Relaxed structures: Fm-3m SrF2(110) on P41212 SiO2(100)

3 cells of SrF2(110) on 2 of SiO2(100), with [1-1-2] along [001]; the film is strained by −0.9% and −3.1% in the plane and +1.8% along its normal. The learned potential PET-MAD placed the film on the substrate, for up to three pairs of terminations. DFT then relaxed up to 6 Å on each side of the interface, with the rest of the substrate held and the rest of the film rigid, and the same atoms of each slab alone.

The interface (54 F, 64 O, 32 Si and 27 Sr atoms), relaxed in r2SCAN+rVV10:
177
Lattice="0 6.8552 0 -9.9073 0 0 0 0 50.4" pbc="T T F"
O -8.771 3.572 6.582
O -3.817 3.572 6.582
O -6.868 5.474 7.141
O -1.915 5.474 7.141
O -9.279 6.293 7.061
O -4.325 6.293 7.061
Si -8.415 4.84 7.345
Si -3.462 4.84 7.345
Si -5.82 6.593 7.387
Si -0.867 6.593 7.387
O -6.242 1.179 7.853
O -1.288 1.179 7.853
O -8.565 4.765 9.002
O -3.611 4.765 9.002
Si -6.471 1.758 9.377
Si -1.517 1.758 9.377
O -8.001 2.177 9.574
O -3.048 2.177 9.574
O -5.515 3.012 9.661
O -0.561 3.012 9.661
Si -8.929 3.47 9.884
Si -3.975 3.47 9.884
O -6.112 0.462 10.286
O -1.158 0.462 10.286
O -8.733 3.877 11.433
O -3.779 3.877 11.433
Si -5.918 0 11.829
Si -0.964 0 11.829
O -9.338 6.405 12.039
O -4.385 6.405 12.039
O -6.862 5.591 12.167
O -1.908 5.591 12.167
Si -8.395 5.141 12.377
Si -3.441 5.141 12.377
O -6.256 1.264 12.772
O -1.303 1.264 12.772
O -8.605 4.691 13.91
O -3.651 4.691 13.91
Si -6.466 1.714 14.306
Si -1.513 1.714 14.306
O -7.999 2.164 14.516
O -3.046 2.164 14.516
O -5.523 2.978 14.644
O -0.569 2.978 14.644
Si -8.943 3.428 14.854
Si -3.989 3.428 14.854
O -6.128 0.45 15.249
O -1.174 0.45 15.249
O -8.733 3.877 16.387
O -3.779 3.877 16.387
Si -5.918 0 16.782
Si -0.964 0 16.782
O -9.338 6.405 16.993
O -4.385 6.405 16.993
O -6.862 5.591 17.121
O -1.908 5.591 17.121
Si -8.395 5.141 17.331
Si -3.441 5.141 17.331
O -6.256 1.264 17.726
O -1.303 1.264 17.726
O -8.605 4.691 18.864
O -3.651 4.691 18.864
Si -6.466 1.714 19.259
Si -1.513 1.714 19.259
O -7.999 2.164 19.469
O -3.046 2.164 19.469
O -5.523 2.978 19.598
O -0.569 2.978 19.598
Si -8.943 3.428 19.808
Si -3.989 3.428 19.808
O -1.203 0.394 20.121
O -6.101 0.536 20.31
O -3.716 3.804 21.347
O -8.772 3.938 21.332
Si -0.931 0.002 21.656
O -9.254 6.54 21.776
Si -5.806 6.794 21.786
O -4.27 6.303 21.857
O -6.806 5.54 22.008
O -1.774 5.523 22.024
Si -3.306 5.074 22.246
Si -8.38 5.251 22.189
O -1.363 1.27 22.548
O -5.983 0.973 22.995
O -7.855 2.527 23.722
O -3.494 4.597 23.783
O -8.722 4.97 23.762
Si -1.34 1.587 24.146
Si -6.542 1.739 24.302
O -0.518 3.003 24.312
Si -8.921 3.496 24.398
O -2.882 2.057 24.57
O -5.4 2.923 24.625
Si -3.845 3.33 24.695
O -0.873 0.406 25.053
O -6.913 1.042 25.659
F -8.533 3.751 25.943
F -3.683 3.863 26.214
Sr -8.773 6.373 26.537
Sr -2.177 0.746 27.205
Sr -6.015 3.065 27.234
F -6.66 5.321 27.237
F -9.733 1.54 27.295
F -1.117 5.543 27.423
F -4.474 1.308 27.493
F -4.785 4.184 29.086
F -8.219 6.623 29.122
Sr -5.677 6.581 29.101
F -1.681 1.989 29.245
F -3.194 6.537 29.247
F -6.67 2.059 29.253
Sr -2.251 4.351 29.263
Sr -9.085 2.004 29.482
F -9.778 4.217 29.458
F -6.463 5.495 31.228
F -4.892 0.868 31.263
Sr -2.442 0.879 31.332
Sr -5.647 3.187 31.296
F -3.19 3.222 31.32
Sr -8.947 5.464 31.301
F -1.551 5.454 31.334
F -9.872 0.88 31.405
F -8.098 3.158 31.418
Sr -8.979 2.037 33.396
F -1.548 2.013 33.397
F -6.503 2.061 33.396
F -9.805 4.347 33.396
F -4.85 4.299 33.397
Sr -2.374 4.322 33.396
F -8.152 6.584 33.397
Sr -5.676 6.607 33.396
F -3.201 6.632 33.396
F -9.805 0.919 35.475
F -4.85 0.871 35.475
Sr -2.374 0.894 35.475
F -8.152 3.156 35.475
Sr -5.676 3.179 35.475
F -3.201 3.204 35.475
F -1.548 5.441 35.475
Sr -8.979 5.464 35.475
F -6.503 5.489 35.475
Sr -8.979 2.037 37.554
F -1.548 2.013 37.554
F -6.503 2.061 37.554
F -9.805 4.347 37.554
F -4.85 4.299 37.554
Sr -2.374 4.322 37.554
F -8.152 6.584 37.554
Sr -5.676 6.607 37.554
F -3.201 6.632 37.554
F -9.802 0.923 39.642
F -4.851 0.868 39.644
Sr -2.374 0.895 39.613
F -8.154 3.153 39.644
Sr -5.676 3.18 39.613
F -3.197 3.208 39.642
F -1.549 5.438 39.644
Sr -8.979 5.465 39.613
F -6.499 5.493 39.642
F -1.547 2.014 41.686
F -6.501 2.06 41.688
F -9.803 4.345 41.688
F -4.85 4.299 41.686
F -8.152 6.584 41.686
F -3.199 6.63 41.688
Sr -8.978 2.036 41.766
Sr -2.373 4.321 41.766
Sr -5.676 6.606 41.766
Sr -2.373 0.893 43.646
Sr -5.675 3.178 43.646
Sr -8.977 5.463 43.646
F -9.852 0.865 43.772
F -4.8 0.923 43.779
F -8.102 3.208 43.779
F -3.247 3.15 43.772
F -6.549 5.436 43.772
F -1.497 5.494 43.779

The strained slab of Fm-3m SrF2(110) alone (54 F and 27 Sr atoms), relaxed in r2SCAN+rVV10:
81
Lattice="0 6.8552 0 -9.9073 0 0 0 0 30.24" pbc="T T F"
F -9.848 0.875 6.82
F -4.796 0.933 6.816
F -8.099 3.217 6.816
F -3.244 3.161 6.821
F -6.544 5.444 6.822
F -1.493 5.503 6.817
Sr -2.369 0.904 6.949
Sr -5.671 3.189 6.95
Sr -8.973 5.474 6.949
Sr -8.974 2.046 8.823
Sr -2.369 4.332 8.825
Sr -5.672 6.619 8.826
F -1.543 2.026 8.907
F -6.496 2.067 8.905
F -4.846 4.311 8.908
F -9.799 4.356 8.906
F -8.148 6.596 8.907
F -3.194 6.641 8.906
F -9.799 0.932 10.955
F -4.848 0.877 10.954
Sr -2.369 0.904 10.984
F -8.149 3.163 10.953
Sr -5.672 3.189 10.984
F -3.194 3.217 10.955
F -1.545 5.447 10.954
Sr -8.975 5.474 10.983
F -6.497 5.503 10.955
Sr -8.975 2.046 13.042
F -1.544 2.023 13.042
F -6.499 2.071 13.042
F -4.846 4.308 13.042
Sr -2.37 4.331 13.042
F -9.802 4.356 13.042
F -8.149 6.593 13.042
Sr -5.672 6.616 13.042
F -3.197 6.641 13.042
F -9.802 0.928 15.12
F -4.846 0.88 15.121
Sr -2.37 0.903 15.121
F -8.149 3.165 15.121
Sr -5.672 3.189 15.121
F -3.197 3.213 15.12
Sr -8.975 5.474 15.121
F -6.499 5.498 15.12
F -1.544 5.45 15.121
Sr -8.975 2.046 17.199
F -1.544 2.023 17.199
F -6.499 2.071 17.199
F -4.846 4.308 17.199
Sr -2.37 4.331 17.199
F -9.802 4.356 17.199
F -8.149 6.593 17.199
Sr -5.672 6.616 17.199
F -3.197 6.641 17.199
F -9.798 0.932 19.288
F -4.848 0.877 19.289
Sr -2.37 0.904 19.258
F -8.15 3.162 19.289
Sr -5.673 3.189 19.258
F -3.193 3.217 19.288
F -1.545 5.447 19.289
Sr -8.975 5.474 19.258
F -6.496 5.503 19.288
F -1.544 2.023 21.332
F -6.497 2.069 21.334
F -4.846 4.308 21.332
F -9.8 4.354 21.334
F -8.149 6.593 21.332
F -3.195 6.639 21.334
Sr -8.975 2.045 21.412
Sr -2.37 4.33 21.412
Sr -5.672 6.615 21.412
Sr -2.369 0.903 23.291
Sr -5.671 3.188 23.291
Sr -8.974 5.473 23.291
F -9.848 0.875 23.417
F -4.796 0.933 23.424
F -8.098 3.218 23.424
F -3.243 3.16 23.417
F -6.545 5.445 23.417
F -1.493 5.503 23.424
